Relaxed crystal structures

Nb2PI2 (P-3m1), relaxed in r2SCAN+rVV10:
{"group": "P-3m1", "cell": {"a": 3.936, "c": 9.456}, "sites": [["Nb", "2d", "1/3", "2/3", 0.1047], ["P", "1a", 0, 0, 0], ["I", "2d", "1/3", "2/3", 0.6829]]}

Nb2SiI2 (P-3m1), relaxed in r2SCAN+rVV10:
{"group": "P-3m1", "cell": {"a": 3.925, "c": 9.563}, "sites": [["Nb", "2d", "1/3", "2/3", 0.1114], ["Si", "1a", 0, 0, 0], ["I", "2d", "1/3", "2/3", 0.681]]}

Zr2SbI2 (P-3m1), relaxed in PBE:
{"group": "P-3m1", "cell": {"a": 4.236, "c": 10.915}, "sites": [["Zr", "2d", "1/3", "2/3", 0.1281], ["Sb", "1a", 0, 0, 0], ["I", "2d", "1/3", "2/3", 0.6975]]}

Pd2TeI2 (P-6m2), relaxed in PBE:
{"group": "P-6m2", "cell": {"a": 4.168, "c": 10.439}, "sites": [["Pd", "2h", "1/3", "2/3", 0.1377], ["Te", "1a", 0, 0, 0], ["I", "2i", "2/3", "1/3", 0.2812]]}

Pd2SbI2 (R3m), relaxed in PBE:
{"group": "R3m", "cell": {"a": 4.145, "c": 28.749}, "sites": [["Pd", "3a", 0, 0, 0.3816], ["Pd", "3a", 0, 0, 0.2854], ["Sb", "3a", 0, 0, 0.0002], ["I", "3a", 0, 0, 0.769], ["I", "3a", 0, 0, 0.5649]]}

BiPd2I2 (R3m), relaxed in PBE:
{"group": "R3m", "cell": {"a": 4.284, "c": 28.019}, "sites": [["Pd", "3a", 0, 0, 0.3833], ["Pd", "3a", 0, 0, 0.2817], ["Bi", "3a", 0, 0, -0.0008], ["I", "3a", 0, 0, 0.7667], ["I", "3a", 0, 0, 0.5652]]}

Pd2SbI2 (R3m), relaxed in r2SCAN+rVV10:
{"group": "R3m", "cell": {"a": 4.072, "c": 27.47}, "sites": [["Pd", "3a", 0, 0, 0.3839], ["Pd", "3a", 0, 0, 0.2842], ["Sb", "3a", 0, 0, 0.0008], ["I", "3a", 0, 0, 0.7753], ["I", "3a", 0, 0, 0.5598]]}

Pd2AsI2 (R3m), relaxed in PBE:
{"group": "R3m", "cell": {"a": 3.953, "c": 29.692}, "sites": [["Pd", "3a", 0, 0, 0.3796], ["Pd", "3a", 0, 0, 0.2894], ["As", "3a", 0, 0, 0.0012], ["I", "3a", 0, 0, 0.7689], ["I", "3a", 0, 0, 0.5669]]}

Pd2AsI2 (R3m), relaxed in r2SCAN+rVV10:
{"group": "R3m", "cell": {"a": 3.889, "c": 28.032}, "sites": [["Pd", "3a", 0, 0, 0.3805], ["Pd", "3a", 0, 0, 0.2859], ["As", "3a", 0, 0, -0.0001], ["I", "3a", 0, 0, 0.7741], ["I", "3a", 0, 0, 0.5591]]}
